Relaxed crystal structures

CeZnAsN (R-3m), relaxed in r2SCAN:
{"group": "R-3m", "cell": {"a": 4.004, "c": 31.457}, "sites": [["Ce", "6c", 0, 0, 0.1227], ["Zn", "6c", 0, 0, 0.3045], ["As", "6c", 0, 0, 0.3877], ["N", "6c", 0, 0, 0.1939]]}

MgZr2N2Se2 (R-3m), relaxed in r2SCAN:
{"group": "R-3m", "cell": {"a": 3.697, "c": 29.443}, "sites": [["Mg", "3a", 0, 0, 0], ["Zr", "6c", 0, 0, 0.2102], ["N", "6c", 0, 0, 0.1373], ["Se", "6c", 0, 0, 0.3879]]}

Li2Zr2CN2 (R-3m), relaxed in r2SCAN:
{"group": "R-3m", "cell": {"a": 3.302, "c": 24.462}, "sites": [["C", "3a", 0, 0, 0], ["Zr", "6c", 0, 0, 0.39], ["N", "6c", 0, 0, 0.2279], ["Li", "6c", 0, 0, 0.141]]}

LuYN2 (R-3m), relaxed in r2SCAN:
{"group": "R-3m", "cell": {"a": 3.405, "c": 16.691}, "sites": [["Y", "3a", 0, 0, 0], ["Lu", "3b", 0, 0, 0.5], ["N", "6c", 0, 0, 0.2479]]}

Lu3YN4 (R-3m), relaxed in r2SCAN:
{"group": "R-3m", "cell": {"a": 3.377, "c": 33.101}, "sites": [["Y", "3a", 0, 0, 0], ["Lu", "3b", 0, 0, 0.5], ["Lu", "6c", 0, 0, 0.249], ["N", "6c", 0, 0, 0.1255], ["N", "6c", 0, 0, 0.3766]]}
